Relaxed structures from a DFT study of SiFI2 adsorbed on Si-terminated TaSi2(10-12)

They can include metastable forms and reference structures, such as a clean host or a free molecule. Learned potentials proposed many of the starting structures, and made any amorphous part.

A slab (FI2Si61Ta27), relaxed in rev-vdW-DF2 with the first 45 atoms held:
91
Lattice="14.3049 0 0 -4.6427 10.6756 0 0 0 25" pbc="T T F"
Si 10.787 1.638 6
Si 6.519 2.264 6.038
Si -0.298 5.197 6
Si 9.74 5.822 6.038
Si 2.923 8.755 6
Si -1.344 9.381 6.038
Si 13.721 0.529 6.488
Si 2.636 4.087 6.488
Si 5.857 7.646 6.488
Ta 8.317 0.564 6.88
Si 4.068 1.101 6.86
Ta 11.538 4.123 6.88
Si 7.289 4.66 6.86
Ta 0.454 7.681 6.88
Si 10.509 8.218 6.86
Ta 0.257 3.004 7.31
Ta 3.478 6.563 7.31
Ta 6.698 10.121 7.31
Ta 1.67 0.107 7.74
Ta 4.891 3.665 7.74
Ta 8.112 7.224 7.74
Si 9.069 3.049 7.759
Si -2.015 6.607 7.759
Si 1.205 10.166 7.759
Si 12.182 1.921 8.132
Si 1.098 5.48 8.132
Si 4.319 9.038 8.132
Si 6.761 2.045 8.581
Si 2.493 2.671 8.62
Si 9.981 5.604 8.581
Si 5.714 6.229 8.62
Si -1.103 9.162 8.581
Si 8.935 9.788 8.62
Si 9.695 0.936 9.069
Si -1.389 4.494 9.069
Si 1.831 8.053 9.069
Si 0.042 1.508 9.442
Si 3.263 5.067 9.442
Si 6.483 8.625 9.442
Ta 4.291 0.971 9.461
Ta 7.512 4.53 9.461
Ta 10.733 8.088 9.461
Ta 10.536 3.411 9.891
Ta -0.548 6.97 9.891
Ta 2.672 10.528 9.891
Ta 11.949 0.512 10.302
Si 5.073 3.452 10.337
Ta 0.855 4.078 10.295
Si 8.265 7 10.312
Ta 4.089 7.627 10.306
Si -2.824 10.553 10.313
Si 8.17 2.342 10.724
Si 11.391 5.885 10.691
Si 0.313 9.444 10.698
Si 2.672 2.439 11.184
Si 12.777 3.08 11.167
Si 1.685 6.639 11.173
Si 4.919 10.196 11.166
Si 5.925 5.998 11.261
Si 9.148 9.577 11.263
Si 5.654 1.38 11.738
Si 8.859 4.92 11.705
Si -2.219 8.476 11.719
Ta 0.283 1.408 12.022
Ta 3.483 4.957 12.016
Ta 6.734 8.519 12.025
Si 10.415 1.908 12.196
Si -0.687 5.478 12.202
Si 2.545 9.01 12.187
Ta 3.317 0.237 12.394
Ta 9.765 7.348 12.392
Ta 6.53 3.803 12.509
Ta 11.133 4.473 12.83
Ta 0.045 8.013 12.837
Si 12.216 0.267 12.944
Ta 7.937 0.881 12.872
Si 1.122 3.806 12.934
Si 4.338 7.322 12.96
Si 4.013 2.683 13.206
Si 7.388 6.263 13.237
Si -3.708 9.781 13.25
Si 4.881 9.669 13.543
Si 0.979 10.367 13.542
Si 12.777 2.657 13.572
Si 8.928 3.318 13.594
Si 1.645 6.169 13.58
Si -2.222 6.867 13.619
Si 7.689 1.227 15.402
I 5.946 3.309 15.515
F 6.978 0.201 16.439
I 9.569 2.067 16.854

A slab (FI2Si61Ta27), relaxed in rev-vdW-DF2 with the first 45 atoms held:
91
Lattice="14.3049 0 0 -4.6427 10.6756 0 0 0 25" pbc="T T F"
Si 10.787 1.638 6
Si 6.519 2.264 6.038
Si -0.298 5.197 6
Si 9.74 5.822 6.038
Si 2.923 8.755 6
Si -1.344 9.381 6.038
Si 13.721 0.529 6.488
Si 2.636 4.087 6.488
Si 5.857 7.646 6.488
Ta 8.317 0.564 6.88
Si 4.068 1.101 6.86
Ta 11.538 4.123 6.88
Si 7.289 4.66 6.86
Ta 0.454 7.681 6.88
Si 10.509 8.218 6.86
Ta 0.257 3.004 7.31
Ta 3.478 6.563 7.31
Ta 6.698 10.121 7.31
Ta 1.67 0.107 7.74
Ta 4.891 3.665 7.74
Ta 8.112 7.224 7.74
Si 9.069 3.049 7.759
Si -2.015 6.607 7.759
Si 1.205 10.166 7.759
Si 12.182 1.921 8.132
Si 1.098 5.48 8.132
Si 4.319 9.038 8.132
Si 6.761 2.045 8.581
Si 2.493 2.671 8.62
Si 9.981 5.604 8.581
Si 5.714 6.229 8.62
Si -1.103 9.162 8.581
Si 8.935 9.788 8.62
Si 9.695 0.936 9.069
Si -1.389 4.494 9.069
Si 1.831 8.053 9.069
Si 0.042 1.508 9.442
Si 3.263 5.067 9.442
Si 6.483 8.625 9.442
Ta 4.291 0.971 9.461
Ta 7.512 4.53 9.461
Ta 10.733 8.088 9.461
Ta 10.536 3.411 9.891
Ta -0.548 6.97 9.891
Ta 2.672 10.528 9.891
Ta 11.95 0.513 10.301
Si 5.072 3.451 10.336
Ta 0.855 4.078 10.295
Si 8.265 6.998 10.312
Ta 4.088 7.627 10.308
Si -2.823 10.553 10.315
Si 8.171 2.34 10.716
Si 11.39 5.885 10.694
Si 0.315 9.447 10.702
Si 2.674 2.437 11.185
Si 12.778 3.08 11.165
Si 1.685 6.639 11.177
Si 4.919 10.196 11.163
Si 5.923 5.998 11.258
Si 9.147 9.576 11.264
Si 5.654 1.38 11.733
Si 8.859 4.919 11.714
Si -2.219 8.475 11.716
Ta 0.283 1.407 12.022
Ta 3.482 4.957 12.015
Ta 6.732 8.519 12.024
Si 10.416 1.91 12.189
Si -0.687 5.475 12.202
Si 2.542 9.013 12.196
Ta 3.321 0.236 12.398
Ta 9.764 7.347 12.391
Ta 6.527 3.802 12.499
Ta 11.131 4.468 12.836
Ta 0.042 8.008 12.832
Si 12.217 0.265 12.941
Ta 7.94 0.89 12.864
Si 1.126 3.802 12.934
Si 4.334 7.324 12.963
Si 4.012 2.682 13.203
Si 7.38 6.264 13.235
Si -3.705 9.778 13.25
Si 4.877 9.672 13.54
Si 12.777 2.654 13.568
Si 8.927 3.304 13.597
Si 1.639 6.162 13.584
Si -2.223 6.869 13.619
Si 0.979 10.365 13.561
Si 7.61 1.186 15.384
I 5.971 3.321 15.526
F 8.735 1.66 16.452
I 1.772 10.112 16.779

A slab (FI2Si61Ta27), relaxed in rev-vdW-DF2 with the first 45 atoms held:
91
Lattice="14.3049 0 0 -4.6427 10.6756 0 0 0 25" pbc="T T F"
Si 10.787 1.638 6
Si 6.519 2.264 6.038
Si -0.298 5.197 6
Si 9.74 5.822 6.038
Si 2.923 8.755 6
Si -1.344 9.381 6.038
Si 13.721 0.529 6.488
Si 2.636 4.087 6.488
Si 5.857 7.646 6.488
Ta 8.317 0.564 6.88
Si 4.068 1.101 6.86
Ta 11.538 4.123 6.88
Si 7.289 4.66 6.86
Ta 0.454 7.681 6.88
Si 10.509 8.218 6.86
Ta 0.257 3.004 7.31
Ta 3.478 6.563 7.31
Ta 6.698 10.121 7.31
Ta 1.67 0.107 7.74
Ta 4.891 3.665 7.74
Ta 8.112 7.224 7.74
Si 9.069 3.049 7.759
Si -2.015 6.607 7.759
Si 1.205 10.166 7.759
Si 12.182 1.921 8.132
Si 1.098 5.48 8.132
Si 4.319 9.038 8.132
Si 6.761 2.045 8.581
Si 2.493 2.671 8.62
Si 9.981 5.604 8.581
Si 5.714 6.229 8.62
Si -1.103 9.162 8.581
Si 8.935 9.788 8.62
Si 9.695 0.936 9.069
Si -1.389 4.494 9.069
Si 1.831 8.053 9.069
Si 0.042 1.508 9.442
Si 3.263 5.067 9.442
Si 6.483 8.625 9.442
Ta 4.291 0.971 9.461
Ta 7.512 4.53 9.461
Ta 10.733 8.088 9.461
Ta 10.536 3.411 9.891
Ta -0.548 6.97 9.891
Ta 2.672 10.528 9.891
Ta 11.94 0.521 10.285
Si 5.04 3.432 10.311
Ta 0.865 4.07 10.298
Si 8.26 7.004 10.317
Ta 4.083 7.631 10.299
Si -2.797 10.568 10.334
Si 8.184 2.325 10.692
Si 11.4 5.877 10.696
Si 0.311 9.447 10.71
Si 12.765 3.087 11.171
Si 5.916 6.006 11.229
Si 1.693 6.638 11.169
Si 9.076 9.534 11.178
Si 4.908 10.195 11.162
Si 2.689 2.439 11.275
Si 5.646 1.335 11.721
Si 8.856 4.935 11.736
Si -2.201 8.464 11.747
Ta 0.252 1.403 12.004
Ta 3.512 4.964 12.021
Ta 6.712 8.526 12.009
Si 10.41 1.914 12.195
Si -0.667 5.462 12.188
Si 2.559 9.028 12.199
Ta 6.551 3.775 12.378
Ta 9.784 7.342 12.411
Ta 3.33 0.222 12.471
Ta 7.92 0.913 12.835
Ta 11.13 4.466 12.842
Ta 0.072 8.008 12.842
Si 12.2 0.237 12.935
Si 1.122 3.779 12.949
Si 4.359 7.395 12.945
Si 4.202 2.702 13.223
Si -3.78 9.816 13.173
Si 7.3 6.212 13.3
Si 12.737 2.62 13.575
Si 8.886 3.276 13.614
Si 1.679 6.156 13.567
Si -2.156 6.802 13.624
Si 4.948 9.797 13.572
Si 1.06 10.396 13.621
Si 8.915 7.271 14.82
I -2.371 10.416 15.308
F 9.521 6.336 15.997
I 7.647 8.911 16.228

A slab (FI2Si61Ta27), relaxed in rev-vdW-DF2 with the first 45 atoms held:
91
Lattice="14.3049 0 0 -4.6427 10.6756 0 0 0 25" pbc="T T F"
Si 10.787 1.638 6
Si 6.519 2.264 6.038
Si -0.298 5.197 6
Si 9.74 5.822 6.038
Si 2.923 8.755 6
Si -1.344 9.381 6.038
Si 13.721 0.529 6.488
Si 2.636 4.087 6.488
Si 5.857 7.646 6.488
Ta 8.317 0.564 6.88
Si 4.068 1.101 6.86
Ta 11.538 4.123 6.88
Si 7.289 4.66 6.86
Ta 0.454 7.681 6.88
Si 10.509 8.218 6.86
Ta 0.257 3.004 7.31
Ta 3.478 6.563 7.31
Ta 6.698 10.121 7.31
Ta 1.67 0.107 7.74
Ta 4.891 3.665 7.74
Ta 8.112 7.224 7.74
Si 9.069 3.049 7.759
Si -2.015 6.607 7.759
Si 1.205 10.166 7.759
Si 12.182 1.921 8.132
Si 1.098 5.48 8.132
Si 4.319 9.038 8.132
Si 6.761 2.045 8.581
Si 2.493 2.671 8.62
Si 9.981 5.604 8.581
Si 5.714 6.229 8.62
Si -1.103 9.162 8.581
Si 8.935 9.788 8.62
Si 9.695 0.936 9.069
Si -1.389 4.494 9.069
Si 1.831 8.053 9.069
Si 0.042 1.508 9.442
Si 3.263 5.067 9.442
Si 6.483 8.625 9.442
Ta 4.291 0.971 9.461
Ta 7.512 4.53 9.461
Ta 10.733 8.088 9.461
Ta 10.536 3.411 9.891
Ta -0.548 6.97 9.891
Ta 2.672 10.528 9.891
Ta 11.947 0.514 10.302
Si 5.049 3.453 10.313
Ta 0.865 4.078 10.294
Si 8.265 7 10.316
Ta 4.088 7.635 10.304
Si -2.821 10.559 10.309
Si 8.178 2.327 10.697
Si 11.398 5.883 10.698
Si 0.317 9.454 10.695
Si 1.711 6.661 11.142
Si 2.7 2.462 11.248
Si 12.776 3.078 11.174
Si 4.913 10.204 11.18
Si 5.922 6.023 11.264
Si 9.143 9.575 11.256
Si 5.658 1.381 11.687
Si 8.872 4.921 11.717
Si -2.201 8.485 11.716
Ta 0.284 1.4 12.023
Ta 3.499 4.968 12.032
Ta 6.729 8.529 12.028
Si 10.404 1.925 12.214
Si -0.673 5.459 12.217
Si 2.542 9.051 12.213
Ta 3.325 0.244 12.372
Ta 6.548 3.796 12.387
Ta 9.775 7.351 12.388
Ta 7.908 0.92 12.844
Ta 11.139 4.468 12.845
Si 12.212 0.257 12.946
Si 1.129 3.77 12.905
Si 4.346 7.386 12.949
Ta 0.086 8.035 12.868
Si 4.157 2.661 13.238
Si 7.371 6.227 13.244
Si -3.713 9.781 13.238
Si 12.755 2.631 13.58
Si 8.865 3.318 13.622
Si 1.639 6.084 13.577
Si -2.223 6.854 13.585
Si 4.893 9.764 13.585
Si 0.991 10.476 13.604
Si 0.543 8.114 15.399
F 1.926 8.716 16.007
I 1.213 5.592 16.244
I -1.144 8.859 17.076

A slab (FI2Si61Ta27), relaxed in rev-vdW-DF2 with the first 45 atoms held:
91
Lattice="14.3049 0 0 -4.6427 10.6756 0 0 0 25" pbc="T T F"
Si 10.787 1.638 6
Si 6.519 2.264 6.038
Si -0.298 5.197 6
Si 9.74 5.822 6.038
Si 2.923 8.755 6
Si -1.344 9.381 6.038
Si 13.721 0.529 6.488
Si 2.636 4.087 6.488
Si 5.857 7.646 6.488
Ta 8.317 0.564 6.88
Si 4.068 1.101 6.86
Ta 11.538 4.123 6.88
Si 7.289 4.66 6.86
Ta 0.454 7.681 6.88
Si 10.509 8.218 6.86
Ta 0.257 3.004 7.31
Ta 3.478 6.563 7.31
Ta 6.698 10.121 7.31
Ta 1.67 0.107 7.74
Ta 4.891 3.665 7.74
Ta 8.112 7.224 7.74
Si 9.069 3.049 7.759
Si -2.015 6.607 7.759
Si 1.205 10.166 7.759
Si 12.182 1.921 8.132
Si 1.098 5.48 8.132
Si 4.319 9.038 8.132
Si 6.761 2.045 8.581
Si 2.493 2.671 8.62
Si 9.981 5.604 8.581
Si 5.714 6.229 8.62
Si -1.103 9.162 8.581
Si 8.935 9.788 8.62
Si 9.695 0.936 9.069
Si -1.389 4.494 9.069
Si 1.831 8.053 9.069
Si 0.042 1.508 9.442
Si 3.263 5.067 9.442
Si 6.483 8.625 9.442
Ta 4.291 0.971 9.461
Ta 7.512 4.53 9.461
Ta 10.733 8.088 9.461
Ta 10.536 3.411 9.891
Ta -0.548 6.97 9.891
Ta 2.672 10.528 9.891
Ta 11.952 0.517 10.303
Si 5.044 3.442 10.31
Ta 0.864 4.073 10.301
Si 8.27 7.01 10.314
Ta 4.086 7.635 10.291
Si -2.82 10.558 10.315
Si 8.18 2.342 10.699
Si 11.4 5.885 10.696
Si 0.313 9.441 10.697
Si 4.932 10.217 11.139
Si 12.777 3.084 11.176
Si 5.923 6.019 11.249
Si 1.692 6.635 11.172
Si 2.701 2.459 11.255
Si 9.144 9.58 11.263
Si 5.662 1.369 11.715
Si 8.875 4.937 11.689
Si -2.213 8.48 11.719
Ta 0.286 1.41 12.028
Ta 3.505 4.959 12.023
Ta 6.719 8.525 12.033
Si 10.407 1.932 12.218
Si -0.68 5.485 12.213
Si 2.55 9.014 12.212
Ta 3.33 0.235 12.388
Ta 6.548 3.802 12.381
Ta 9.768 7.353 12.389
Ta 11.131 4.485 12.837
Ta 0.055 8.025 12.843
Si 12.209 0.275 12.95
Ta 7.945 0.914 12.868
Si 1.129 3.816 12.944
Si 4.351 7.327 12.904
Si 4.148 2.662 13.239
Si 7.38 6.219 13.242
Si -3.717 9.785 13.246
Si 12.767 2.657 13.581
Si 8.861 3.35 13.605
Si 1.672 6.19 13.578
Si -2.218 6.876 13.624
Si 4.864 9.65 13.565
Si 0.993 10.406 13.573
Si 8.226 0.892 15.427
I 4.3 9.079 16.236
F 7.013 1.165 16.462
I 10.108 2.099 16.61
